Relaxed structures from a DFT study of CeO2 (Fm-3m); fluorite-type structure, in shear on (001) along [110]

They can include metastable forms, forms that only their symmetry keeps from distorting, and reference structures, such as a clean host or a free molecule. Many lattices were held, and may come from another functional.

The crystal (CeO2), relaxed in r2SCAN with its shear strain held at 1.4% and its other strains free:
{"group": "C2/m", "cell": {"a": 6.619, "b": 3.847, "c": 3.847, "beta": 124.72}, "sites": [["Ce", "2a", 0, 0, 0], ["O", "4i", 0.25, 0.5, 0.2504]]}

The crystal (CeO2), relaxed in r2SCAN with its shear strain held at 3.5% and its other strains free:
{"group": "C2/m", "cell": {"a": 6.556, "b": 3.848, "c": 3.847, "beta": 123.89}, "sites": [["Ce", "2a", 0, 0, 0], ["O", "4i", 0.2499, 0.5, 0.2509]]}

The crystal (CeO2), relaxed in r2SCAN with its shear strain held at 7% and its other strains free:
{"group": "C2/m", "cell": {"a": 6.458, "b": 3.853, "c": 3.847, "beta": 122.46}, "sites": [["Ce", "2a", 0, 0, 0], ["O", "4i", 0.2494, 0.5, 0.2515]]}

The crystal (CeO2), relaxed in r2SCAN with its shear strain held at 10.5% and its other strains free:
{"group": "C2/m", "cell": {"a": 6.369, "b": 3.86, "c": 3.848, "beta": 120.96}, "sites": [["Ce", "2a", 0, 0, 0], ["O", "4i", 0.2485, 0.5, 0.2517]]}

The crystal (CeO2), relaxed in r2SCAN with its shear strain held at 14% and its other strains free:
{"group": "C2/m", "cell": {"a": 6.287, "b": 3.869, "c": 3.849, "beta": 119.41}, "sites": [["Ce", "2a", 0, 0, 0], ["O", "4i", 0.2474, 0.5, 0.2516]]}

The crystal (CeO2), relaxed in r2SCAN with its shear strain held at 17.5% and its other strains free:
{"group": "C2/m", "cell": {"a": 6.216, "b": 3.879, "c": 3.853, "beta": 117.82}, "sites": [["Ce", "2a", 0, 0, 0], ["O", "4i", 0.2459, 0.5, 0.2512]]}

The crystal (CeO2), relaxed in r2SCAN with its shear strain held at 21% and its other strains free:
{"group": "C2/m", "cell": {"a": 6.153, "b": 3.888, "c": 3.858, "beta": 116.19}, "sites": [["Ce", "2a", 0, 0, 0], ["O", "4i", 0.244, 0.5, 0.2503]]}

The crystal (CeO2), relaxed in r2SCAN with its shear strain held at 24.5% and its other strains free:
{"group": "C2/m", "cell": {"a": 6.101, "b": 3.897, "c": 3.866, "beta": 114.54}, "sites": [["Ce", "2a", 0, 0, 0], ["O", "4i", 0.2416, 0.5, 0.2491]]}

The crystal (CeO2), relaxed in r2SCAN with its shear strain held at 28% and its other strains free:
{"group": "C2/m", "cell": {"a": 6.061, "b": 3.898, "c": 3.881, "beta": 112.89}, "sites": [["Ce", "2a", 0, 0, 0], ["O", "4i", 0.2388, 0.5, 0.2471]]}

The crystal (CeO2), relaxed in r2SCAN with its shear strain held at 31.5% and its other strains free:
{"group": "C2/m", "cell": {"a": 6.037, "b": 3.89, "c": 3.908, "beta": 111.32}, "sites": [["Ce", "2a", 0, 0, 0], ["O", "4i", 0.2352, 0.5, 0.2439]]}

The crystal (CeO2), relaxed in r2SCAN with its shear strain held at 35% and its other strains free:
{"group": "C2/m", "cell": {"a": 6.028, "b": 3.87, "c": 3.949, "beta": 109.84}, "sites": [["Ce", "2a", 0, 0, 0], ["O", "4i", 0.2313, 0.5, 0.2398]]}

The crystal (CeO2), relaxed in r2SCAN with its shear strain held at 29.82% and its other strains free:
{"group": "C2/m", "cell": {"a": 6.049, "b": 3.894, "c": 3.897, "beta": 112.09}, "sites": [["Ce", "2a", 0, 0, 0], ["O", "4i", 0.2371, 0.5, 0.2454]]}

The crystal (CeO2), relaxed in PBEsol with its shear strain held at 1.4% and its other strains free:
{"group": "C2/m", "cell": {"a": 6.572, "b": 3.819, "c": 3.819, "beta": 124.72}, "sites": [["Ce", "2a", 0, 0, 0], ["O", "4i", 0.25, 0.5, 0.2506]]}

The crystal (CeO2), relaxed in PBEsol with its shear strain held at 3.5% and its other strains free:
{"group": "C2/m", "cell": {"a": 6.51, "b": 3.82, "c": 3.819, "beta": 123.89}, "sites": [["Ce", "2a", 0, 0, 0], ["O", "4i", 0.2498, 0.5, 0.2512]]}

The crystal (CeO2), relaxed in PBEsol with its shear strain held at 7% and its other strains free:
{"group": "C2/m", "cell": {"a": 6.413, "b": 3.824, "c": 3.819, "beta": 122.45}, "sites": [["Ce", "2a", 0, 0, 0], ["O", "4i", 0.2493, 0.5, 0.2521]]}

The crystal (CeO2), relaxed in PBEsol with its shear strain held at 10.5% and its other strains free:
{"group": "C2/m", "cell": {"a": 6.325, "b": 3.83, "c": 3.82, "beta": 120.96}, "sites": [["Ce", "2a", 0, 0, 0], ["O", "4i", 0.2483, 0.5, 0.2526]]}

The crystal (CeO2), relaxed in PBEsol with its shear strain held at 14% and its other strains free:
{"group": "C2/m", "cell": {"a": 6.246, "b": 3.837, "c": 3.823, "beta": 119.41}, "sites": [["Ce", "2a", 0, 0, 0], ["O", "4i", 0.247, 0.5, 0.2526]]}

The crystal (CeO2), relaxed in PBEsol with its shear strain held at 17.5% and its other strains free:
{"group": "C2/m", "cell": {"a": 6.176, "b": 3.844, "c": 3.826, "beta": 117.81}, "sites": [["Ce", "2a", 0, 0, 0], ["O", "4i", 0.2452, 0.5, 0.2522]]}

The crystal (CeO2), relaxed in PBEsol with its shear strain held at 21% and its other strains free:
{"group": "C2/m", "cell": {"a": 6.118, "b": 3.849, "c": 3.833, "beta": 116.18}, "sites": [["Ce", "2a", 0, 0, 0], ["O", "4i", 0.243, 0.5, 0.2512]]}

The crystal (CeO2), relaxed in PBEsol with its shear strain held at 24.5% and its other strains free:
{"group": "C2/m", "cell": {"a": 6.072, "b": 3.851, "c": 3.845, "beta": 114.54}, "sites": [["Ce", "2a", 0, 0, 0], ["O", "4i", 0.2404, 0.5, 0.2496]]}

The crystal (CeO2), relaxed in PBEsol with its shear strain held at 31.5% and its other strains free:
{"group": "C2/m", "cell": {"a": 6.023, "b": 3.833, "c": 3.898, "beta": 111.39}, "sites": [["Ce", "2a", 0, 0, 0], ["O", "4i", 0.2333, 0.5, 0.2432]]}

The crystal (CeO2), relaxed in PBEsol with its shear strain held at 35% and its other strains free:
{"group": "C2/m", "cell": {"a": 6.023, "b": 3.808, "c": 3.948, "beta": 109.98}, "sites": [["Ce", "2a", 0, 0, 0], ["O", "4i", 0.2291, 0.5, 0.2383]]}

The crystal (CeO2), relaxed in PBEsol with its shear strain held at 28% and its other strains free:
{"group": "C2/m", "cell": {"a": 6.04, "b": 3.847, "c": 3.865, "beta": 112.92}, "sites": [["Ce", "2a", 0, 0, 0], ["O", "4i", 0.2371, 0.5, 0.2469]]}

The crystal (CeO2), relaxed in RPBE with the lattice free:
{"group": "Fm-3m", "cell": {"a": 5.509}, "sites": [["Ce", "4a", 0, 0, 0], ["O", "8c", 0.25, 0.25, 0.25]]}

The crystal (CeO2), relaxed in RPBE with its shear strain held at 1.4% and its other strains free:
{"group": "C2/m", "cell": {"a": 6.703, "b": 3.896, "c": 3.896, "beta": 124.72}, "sites": [["Ce", "2a", 0, 0, 0], ["O", "4i", 0.25, 0.5, 0.25]]}

The crystal (CeO2), relaxed in RPBE with its shear strain held at 3.5% and its other strains free:
{"group": "C2/m", "cell": {"a": 6.64, "b": 3.897, "c": 3.896, "beta": 123.9}, "sites": [["Ce", "2a", 0, 0, 0], ["O", "4i", 0.2499, 0.5, 0.2502]]}

The crystal (CeO2), relaxed in RPBE with its shear strain held at 7% and its other strains free:
{"group": "C2/m", "cell": {"a": 6.543, "b": 3.899, "c": 3.901, "beta": 122.5}, "sites": [["Ce", "2a", 0, 0, 0], ["O", "4i", 0.2494, 0.5, 0.2499]]}

The crystal (CeO2), relaxed in RPBE with its shear strain held at 10.5% and its other strains free:
{"group": "C2/m", "cell": {"a": 6.456, "b": 3.903, "c": 3.908, "beta": 121.05}, "sites": [["Ce", "2a", 0, 0, 0], ["O", "4i", 0.2487, 0.5, 0.2493]]}

The crystal (CeO2), relaxed in RPBE with its shear strain held at 14% and its other strains free:
{"group": "C2/m", "cell": {"a": 6.379, "b": 3.907, "c": 3.921, "beta": 119.59}, "sites": [["Ce", "2a", 0, 0, 0], ["O", "4i", 0.2477, 0.5, 0.2483]]}

The crystal (CeO2), relaxed in RPBE with its shear strain held at 17.5% and its other strains free:
{"group": "C2/m", "cell": {"a": 6.314, "b": 3.91, "c": 3.939, "beta": 118.11}, "sites": [["Ce", "2a", 0, 0, 0], ["O", "4i", 0.2463, 0.5, 0.2468]]}

The crystal (CeO2), relaxed in RPBE with its shear strain held at 21% and its other strains free:
{"group": "C2/m", "cell": {"a": 6.262, "b": 3.906, "c": 3.969, "beta": 116.68}, "sites": [["Ce", "2a", 0, 0, 0], ["O", "4i", 0.2446, 0.5, 0.2444]]}

The crystal (CeO2), relaxed in RPBE with its shear strain held at 28% and its other strains free:
{"group": "C2/m", "cell": {"a": 6.204, "b": 3.871, "c": 4.081, "beta": 114.15}, "sites": [["Ce", "2a", 0, 0, 0], ["O", "4i", 0.2396, 0.5, 0.2366]]}

The crystal (CeO2), relaxed in RPBE with its shear strain held at 24.5% and its other strains free:
{"group": "C2/m", "cell": {"a": 6.225, "b": 3.894, "c": 4.015, "beta": 115.35}, "sites": [["Ce", "2a", 0, 0, 0], ["O", "4i", 0.2424, 0.5, 0.241]]}
